Relaxed structures from a DFT study of interstitial Ru at the Lomer edge dislocation in Si (Fd-3m)

They can include metastable forms and reference structures, such as a clean host or a free molecule. Learned potentials proposed many of the starting structures, and made any amorphous part.

The defect in the perfect supercell (RuSi576, charge +1, net moment 1 μB), relaxed in r2SCAN:
577
Lattice="20.0042 -18.8602 0 20.0042 18.8602 0 0 0 15.3993" pbc="T T T"
Si 20.002 -16.503 0
Si 22.225 -15.718 0.001
Si 15.558 -13.357 0
Si 22.222 -13.361 0.001
Si 17.781 -12.572 0
Si 24.445 -12.576 0.003
Si 11.113 -10.215 -0.001
Si 17.78 -10.215 0
Si 24.437 -10.219 0.003
Si 13.336 -9.429 0
Si 20.002 -9.429 0.001
Si 26.658 -9.43 0.015
Si 13.336 -7.072 0
Si 20.005 -7.072 -0.001
Si 8.891 -6.287 -0.001
Si 15.559 -6.286 0
Si 22.229 -6.286 -0.001
Si 28.912 -6.3 0.011
Si 8.891 -3.93 0
Si 15.559 -3.929 0
Si 22.227 -3.929 -0.001
Si 35.561 -3.929 -0.001
Si 4.447 -3.143 -0.001
Si 11.114 -3.145 0
Si 17.781 -3.143 0
Si 24.45 -3.143 -0.001
Si 31.113 -3.127 0.01
Si 4.445 -0.786 0
Si 11.113 -0.787 0.001
Si 17.782 -0.785 0
Si 24.45 -0.786 -0.001
Si 31.117 -0.771 0.001
Si 37.784 -0.785 -0.001
Si 0 -0.001 -0.001
Si 6.668 -0.002 0.001
Si 13.336 -0.004 0.002
Si 20.004 0 0
Si 26.673 -0.001 -0.001
Si 33.342 0.006 0
Si 6.666 2.356 0.001
Si 13.335 2.353 0.004
Si 20.005 2.358 -0.001
Si 26.673 2.357 -0.001
Si 33.34 2.363 -0.001
Si 8.889 3.139 0.003
Si 22.227 3.143 -0.001
Si 28.894 3.146 -0.001
Si 35.563 3.146 0
Si 8.888 5.498 0.005
Si 22.227 5.501 -0.001
Si 28.895 5.503 -0.001
Si 24.45 6.287 -0.001
Si 31.117 6.288 -0.001
Si 11.107 8.634 0.015
Si 24.449 8.644 -0.001
Si 26.672 9.431 -0.001
Si 20.008 11.79 -0.001
Si 26.673 11.788 -0.001
Si 22.231 12.575 -0.001
Si 22.228 14.932 -0.001
Si 13.363 9.401 0.082
Si 18.892 -15.716 1.925
Si 18.891 -13.359 1.925
Si 25.558 -13.361 1.927
Si 14.447 -12.572 1.925
Si 21.113 -12.574 1.926
Si 14.447 -10.215 1.925
Si 21.111 -10.216 1.926
Si 27.782 -10.22 1.93
Si 10.002 -9.429 1.924
Si 16.669 -9.429 1.925
Si 23.333 -9.43 1.929
Si 30.002 -9.424 1.934
Si 10.003 -7.072 1.924
Si 16.671 -7.072 1.925
Si 23.341 -7.073 1.923
Si 30.001 -7.074 1.944
Si 12.225 -6.287 1.925
Si 18.893 -6.286 1.924
Si 25.566 -6.287 1.923
Si 32.216 -6.292 1.921
Si 5.557 -3.929 1.924
Si 12.225 -3.93 1.925
Si 18.893 -3.929 1.924
Si 25.562 -3.93 1.923
Si 32.23 -3.931 1.922
Si 7.78 -3.144 1.925
Si 14.448 -3.144 1.926
Si 21.116 -3.143 1.924
Si 27.786 -3.148 1.923
Si 34.452 -3.143 1.924
Si 1.111 -0.785 1.924
Si 7.779 -0.787 1.925
Si 14.448 -0.787 1.927
Si 21.116 -0.786 1.924
Si 27.786 -0.788 1.922
Si 34.451 -0.785 1.923
Si 3.334 0 1.925
Si 10.002 -0.003 1.926
Si 16.669 0.001 1.923
Si 23.339 0 1.924
Si 30.005 0.007 1.926
Si 36.674 0.001 1.924
Si 3.332 2.357 1.925
Si 10 2.354 1.928
Si 16.67 2.36 1.923
Si 23.339 2.357 1.924
Si 30.005 2.363 1.925
Si 36.673 2.359 1.924
Si 5.555 3.142 1.926
Si 12.222 3.14 1.927
Si 18.892 3.144 1.923
Si 25.561 3.143 1.923
Si 32.229 3.146 1.924
Si 12.222 5.498 1.929
Si 18.892 5.502 1.923
Si 25.561 5.501 1.923
Si 32.228 5.503 1.924
Si 7.777 6.284 1.929
Si 14.448 6.268 1.932
Si 21.115 6.287 1.922
Si 27.783 6.288 1.924
Si 21.113 8.644 1.922
Si 27.783 8.645 1.924
Si 16.688 9.433 1.932
Si 23.337 9.43 1.922
Si 16.668 11.789 1.92
Si 23.34 11.788 1.924
Si 18.893 12.576 1.921
Si 25.562 12.574 1.924
Si 18.894 14.933 1.924
Si 21.117 15.718 1.924
Si 14.479 8.622 1.974
Si 20.003 -16.502 3.85
Si 15.558 -13.358 3.849
Si 17.78 -12.572 3.85
Si 11.112 -10.215 3.849
Si 13.335 -9.429 3.85
Si 13.337 -7.072 3.85
Si 20.005 -7.072 3.849
Si 8.892 -6.287 3.849
Si 22.229 -6.286 3.848
Si 8.891 -3.929 3.85
Si 22.228 -3.929 3.849
Si 35.565 -3.927 3.848
Si 4.446 -3.143 3.849
Si 17.782 -3.143 3.849
Si 24.45 -3.143 3.849
Si 31.118 -3.143 3.848
Si 4.445 -0.786 3.85
Si 17.782 -0.785 3.849
Si 24.45 -0.786 3.849
Si 31.119 -0.785 3.847
Si 37.786 -0.784 3.849
Si 0 0.001 3.849
Si 20.005 0 3.849
Si 26.673 -0.001 3.847
Si 33.341 0.002 3.848
Si 20.005 2.358 3.848
Si 26.673 2.357 3.848
Si 33.34 2.359 3.849
Si 22.227 3.143 3.848
Si 28.894 3.146 3.85
Si 35.563 3.145 3.849
Si 22.227 5.501 3.848
Si 28.894 5.503 3.849
Si 24.45 6.286 3.848
Si 31.117 6.288 3.849
Si 24.449 8.644 3.847
Si 26.672 9.431 3.848
Si 13.34 11.789 3.844
Si 20.005 11.788 3.847
Si 26.673 11.788 3.849
Si 15.56 12.577 3.846
Si 22.228 12.574 3.848
Si 22.228 14.931 3.849
Si 17.783 15.719 3.848
Si 22.226 -15.717 3.85
Si 22.225 -13.359 3.85
Si 24.448 -12.574 3.851
Si 17.78 -10.215 3.85
Si 24.447 -10.217 3.852
Si 20.003 -9.429 3.851
Si 26.67 -9.431 3.853
Si 26.669 -7.074 3.852
Si 15.56 -6.286 3.85
Si 28.888 -6.282 3.859
Si 15.559 -3.929 3.851
Si 28.895 -3.927 3.851
Si 11.114 -3.144 3.85
Si 11.113 -0.787 3.851
Si 6.668 -0.001 3.85
Si 13.336 -0.002 3.851
Si 6.666 2.356 3.851
Si 13.336 2.356 3.852
Si 8.889 3.14 3.852
Si 15.56 3.137 3.852
Si 8.888 5.497 3.853
Si 15.565 5.492 3.856
Si 11.111 6.283 3.854
Si 17.785 6.284 3.85
Si 11.112 8.639 3.855
Si 17.793 8.641 3.855
Si 13.329 9.434 3.865
Si 20.012 9.431 3.851
Si 18.893 -15.715 5.774
Si 18.892 -13.358 5.775
Si 25.559 -13.361 5.776
Si 14.446 -12.572 5.774
Si 21.115 -12.573 5.775
Si 14.446 -10.215 5.774
Si 21.115 -10.216 5.776
Si 27.782 -10.218 5.777
Si 10.001 -9.429 5.774
Si 16.669 -9.429 5.775
Si 23.338 -9.43 5.776
Si 10.002 -7.072 5.774
Si 16.672 -7.072 5.775
Si 23.336 -7.072 5.775
Si 30.008 -7.073 5.774
Si 12.225 -6.287 5.775
Si 18.895 -6.285 5.774
Si 25.557 -6.285 5.775
Si 32.228 -6.283 5.769
Si 5.557 -3.929 5.774
Si 12.225 -3.929 5.775
Si 18.893 -3.927 5.775
Si 25.56 -3.928 5.774
Si 32.231 -3.926 5.772
Si 7.78 -3.144 5.774
Si 14.447 -3.144 5.776
Si 21.116 -3.143 5.774
Si 27.782 -3.14 5.774
Si 34.453 -3.14 5.772
Si 1.112 -0.785 5.774
Si 7.779 -0.787 5.775
Si 14.448 -0.786 5.776
Si 21.116 -0.785 5.775
Si 27.784 -0.783 5.774
Si 34.453 -0.783 5.773
Si 3.334 0 5.774
Si 10.002 -0.002 5.775
Si 16.671 -0.004 5.775
Si 23.339 0 5.774
Si 30.006 0.001 5.772
Si 36.675 0.002 5.773
Si 3.333 2.358 5.775
Si 10.001 2.355 5.776
Si 16.674 2.352 5.775
Si 23.338 2.358 5.774
Si 30.006 2.359 5.773
Si 36.674 2.36 5.774
Si 5.556 3.142 5.775
Si 12.223 3.141 5.777
Si 18.895 3.141 5.775
Si 25.561 3.142 5.774
Si 32.229 3.145 5.773
Si 12.225 5.498 5.778
Si 18.897 5.498 5.774
Si 25.56 5.5 5.774
Si 32.228 5.502 5.774
Si 7.777 6.285 5.777
Si 14.447 6.282 5.775
Si 21.119 6.286 5.774
Si 27.782 6.288 5.774
Si 14.456 8.639 5.775
Si 21.123 8.643 5.774
Si 27.782 8.645 5.774
Si 9.999 9.43 5.78
Si 16.675 9.432 5.773
Si 23.343 9.43 5.774
Si 16.673 11.789 5.771
Si 23.339 11.788 5.773
Si 18.895 12.576 5.772
Si 25.562 12.574 5.773
Si 18.895 14.933 5.773
Si 21.117 15.718 5.773
Si 20.004 -16.501 7.699
Si 22.227 -15.716 7.7
Si 15.558 -13.358 7.699
Si 22.226 -13.359 7.7
Si 17.78 -12.572 7.699
Si 24.449 -12.573 7.7
Si 11.112 -10.215 7.699
Si 17.779 -10.215 7.699
Si 24.449 -10.216 7.701
Si 13.335 -9.429 7.699
Si 20.002 -9.429 7.699
Si 26.673 -9.429 7.702
Si 13.337 -7.072 7.699
Si 20.005 -7.072 7.701
Si 26.67 -7.073 7.697
Si 8.891 -6.286 7.699
Si 15.56 -6.286 7.7
Si 22.229 -6.286 7.701
Si 28.889 -6.281 7.689
Si 8.891 -3.929 7.699
Si 15.559 -3.929 7.7
Si 22.227 -3.929 7.701
Si 28.896 -3.925 7.697
Si 35.566 -3.926 7.696
Si 4.447 -3.143 7.699
Si 11.114 -3.144 7.7
Si 17.782 -3.143 7.701
Si 24.45 -3.143 7.7
Si 31.118 -3.141 7.696
Si 4.445 -0.786 7.699
Si 11.113 -0.787 7.7
Si 17.782 -0.785 7.702
Si 24.45 -0.786 7.7
Si 31.119 -0.783 7.697
Si 37.787 -0.783 7.698
Si 0.001 0.002 7.698
Si 6.668 -0.001 7.7
Si 13.336 -0.001 7.701
Si 20.005 0 7.7
Si 26.673 -0.001 7.7
Si 33.341 0.003 7.697
Si 6.667 2.357 7.7
Si 13.336 2.357 7.702
Si 20.004 2.358 7.701
Si 26.673 2.357 7.7
Si 33.34 2.36 7.698
Si 8.889 3.141 7.7
Si 15.561 3.136 7.698
Si 22.227 3.143 7.7
Si 28.894 3.145 7.697
Si 35.563 3.145 7.698
Si 8.889 5.499 7.701
Si 15.566 5.492 7.693
Si 22.227 5.501 7.701
Si 28.894 5.502 7.698
Si 11.111 6.285 7.703
Si 17.785 6.285 7.698
Si 24.45 6.286 7.7
Si 31.117 6.288 7.698
Si 11.114 8.641 7.705
Si 17.792 8.641 7.692
Si 24.45 8.644 7.701
Si 13.331 9.436 7.686
Si 20.012 9.432 7.697
Si 26.672 9.431 7.7
Si 13.341 11.791 7.694
Si 20.006 11.789 7.697
Si 26.673 11.788 7.698
Si 15.562 12.578 7.695
Si 22.229 12.575 7.698
Si 22.228 14.932 7.698
Si 17.784 15.72 7.697
Si 18.892 -15.716 9.624
Si 18.891 -13.358 9.624
Si 25.56 -13.359 9.625
Si 14.447 -12.572 9.624
Si 21.113 -12.573 9.624
Si 14.446 -10.215 9.624
Si 21.111 -10.216 9.624
Si 27.787 -10.216 9.627
Si 10.002 -9.43 9.624
Si 16.669 -9.429 9.624
Si 23.332 -9.43 9.622
Si 30.008 -9.416 9.627
Si 10.002 -7.072 9.624
Si 16.671 -7.072 9.625
Si 23.341 -7.073 9.627
Si 30.007 -7.067 9.605
Si 12.225 -6.287 9.624
Si 18.893 -6.286 9.625
Si 25.566 -6.286 9.626
Si 32.223 -6.285 9.615
Si 5.557 -3.929 9.624
Si 12.225 -3.93 9.624
Si 18.893 -3.929 9.625
Si 25.562 -3.929 9.626
Si 32.232 -3.926 9.62
Si 7.78 -3.144 9.624
Si 14.448 -3.144 9.625
Si 21.116 -3.143 9.625
Si 27.786 -3.148 9.625
Si 34.454 -3.14 9.62
Si 1.112 -0.784 9.623
Si 7.779 -0.786 9.624
Si 14.448 -0.787 9.625
Si 21.116 -0.786 9.625
Si 27.786 -0.788 9.626
Si 34.453 -0.782 9.622
Si 3.335 0.001 9.624
Si 10.002 -0.002 9.625
Si 16.669 0.001 9.626
Si 23.338 0 9.625
Si 30.005 0.005 9.62
Si 36.675 0.003 9.622
Si 3.334 2.359 9.624
Si 10.001 2.356 9.625
Si 16.669 2.36 9.627
Si 23.338 2.358 9.625
Si 30.006 2.362 9.622
Si 36.674 2.36 9.623
Si 5.557 3.144 9.625
Si 12.223 3.143 9.628
Si 18.892 3.144 9.626
Si 25.561 3.143 9.624
Si 32.229 3.146 9.623
Si 12.223 5.502 9.629
Si 18.891 5.502 9.627
Si 25.561 5.5 9.624
Si 32.228 5.503 9.623
Si 7.78 6.287 9.625
Si 14.451 6.269 9.617
Si 21.114 6.287 9.626
Si 27.783 6.287 9.623
Si 14.48 8.622 9.578
Si 21.113 8.644 9.626
Si 27.784 8.645 9.624
Si 16.69 9.436 9.616
Si 23.337 9.431 9.625
Si 16.673 11.792 9.62
Si 23.34 11.788 9.622
Si 18.896 12.577 9.621
Si 25.563 12.574 9.623
Si 18.896 14.934 9.621
Si 21.118 15.719 9.623
Si 20.003 -16.502 11.549
Si 22.226 -15.717 11.549
Si 15.558 -13.357 11.549
Si 22.223 -13.36 11.549
Si 17.781 -12.572 11.549
Si 24.445 -12.576 11.548
Si 11.113 -10.215 11.549
Si 17.78 -10.215 11.549
Si 24.437 -10.219 11.547
Si 13.336 -9.429 11.549
Si 20.002 -9.429 11.549
Si 26.657 -9.43 11.539
Si 13.336 -7.072 11.549
Si 8.891 -6.287 11.549
Si 15.559 -6.286 11.549
Si 28.913 -6.298 11.536
Si 8.891 -3.93 11.549
Si 15.559 -3.929 11.55
Si 22.227 -3.929 11.55
Si 35.565 -3.925 11.543
Si 4.447 -3.142 11.549
Si 11.114 -3.145 11.55
Si 17.781 -3.143 11.55
Si 24.45 -3.143 11.549
Si 31.113 -3.129 11.534
Si 4.446 -0.785 11.549
Si 11.113 -0.787 11.55
Si 24.45 -0.786 11.549
Si 31.117 -0.773 11.545
Si 37.786 -0.783 11.547
Si 0.001 0.001 11.548
Si 6.669 0 11.549
Si 13.336 -0.004 11.55
Si 20.004 0 11.55
Si 26.673 -0.002 11.549
Si 33.342 0.006 11.546
Si 6.667 2.359 11.55
Si 20.004 2.358 11.55
Si 26.673 2.357 11.549
Si 33.34 2.363 11.548
Si 22.227 3.143 11.549
Si 28.894 3.146 11.548
Si 35.563 3.146 11.548
Si 8.891 5.503 11.549
Si 22.227 5.501 11.549
Si 28.895 5.503 11.548
Si 24.45 6.286 11.549
Si 31.117 6.288 11.549
Si 24.45 8.644 11.549
Si 13.373 9.415 11.468
Si 26.672 9.431 11.549
Si 13.344 11.799 11.534
Si 20.008 11.79 11.545
Si 26.673 11.788 11.548
Si 22.231 12.575 11.547
Si 22.228 14.933 11.548
Si 17.785 15.72 11.546
Si 20.005 -7.072 11.55
Si 26.681 -7.075 11.553
Si 22.229 -6.286 11.55
Si 28.9 -3.935 11.553
Si 17.782 -0.785 11.55
Si 13.335 2.353 11.55
Si 8.892 3.142 11.55
Si 15.555 3.146 11.553
Si 15.554 5.507 11.554
Si 11.118 6.283 11.564
Si 17.778 6.289 11.553
Si 11.114 8.643 11.55
Si 17.774 8.646 11.552
Si 20.001 9.433 11.552
Si 15.568 12.577 11.551
Si 18.893 -15.715 13.474
Si 18.891 -13.358 13.474
Si 25.55 -13.366 13.475
Si 14.447 -12.572 13.474
Si 21.114 -12.573 13.475
Si 14.447 -10.215 13.474
Si 21.112 -10.216 13.475
Si 27.726 -10.237 13.476
Si 29.927 -9.473 13.484
Si 10.002 -9.429 13.474
Si 16.669 -9.429 13.474
Si 23.334 -9.43 13.475
Si 10.002 -7.072 13.474
Si 16.671 -7.072 13.474
Si 23.341 -7.073 13.474
Si 30.02 -7.082 13.474
Si 12.225 -6.287 13.474
Si 18.893 -6.286 13.474
Si 25.566 -6.286 13.473
Si 32.243 -6.197 13.462
Si 5.557 -3.929 13.473
Si 12.225 -3.93 13.475
Si 18.893 -3.928 13.474
Si 25.562 -3.929 13.474
Si 32.23 -3.867 13.473
Si 7.78 -3.145 13.474
Si 14.448 -3.144 13.475
Si 21.116 -3.143 13.474
Si 27.785 -3.148 13.474
Si 34.469 -3.129 13.471
Si 1.111 -0.784 13.473
Si 7.778 -0.788 13.475
Si 14.448 -0.787 13.475
Si 21.116 -0.785 13.474
Si 27.786 -0.788 13.474
Si 34.454 -0.773 13.473
Si 3.334 0 13.474
Si 10.001 -0.004 13.475
Si 16.669 0 13.475
Si 23.338 0 13.474
Si 30.005 0.005 13.473
Si 36.678 0.005 13.473
Si 3.33 2.356 13.474
Si 9.998 2.353 13.476
Si 16.67 2.359 13.475
Si 23.339 2.357 13.474
Si 30.006 2.362 13.473
Si 36.674 2.362 13.473
Si 5.554 3.138 13.475
Si 12.222 3.128 13.477
Si 18.892 3.144 13.474
Si 25.561 3.143 13.473
Si 32.229 3.146 13.473
Si 12.216 5.481 13.481
Si 18.893 5.501 13.474
Si 25.561 5.501 13.473
Si 32.229 5.503 13.473
Si 7.772 6.266 13.477
Si 14.422 6.289 13.475
Si 21.116 6.287 13.473
Si 27.783 6.288 13.473
Si 21.115 8.644 13.473
Si 27.783 8.645 13.473
Si 14.433 8.654 13.477
Si 23.338 9.431 13.473
Si 16.659 9.454 13.472
Ru 12.224 10.216 13.473
Si 16.686 11.803 13.468
Si 23.34 11.788 13.473
Si 18.907 12.581 13.472
Si 25.562 12.574 13.473
Si 18.896 14.937 13.472
Si 21.119 15.72 13.473
Si 26.68 -7.075 15.395
Si 28.901 -3.936 15.395
Si 15.555 3.146 15.396
Si 15.555 5.508 15.396
Si 11.113 6.278 15.397
Si 17.779 6.29 15.395
Si 17.774 8.647 15.394
Si 20 9.433 15.394
Si 13.336 11.787 15.398
Si 15.563 12.571 15.384
Si 17.783 15.716 15.398
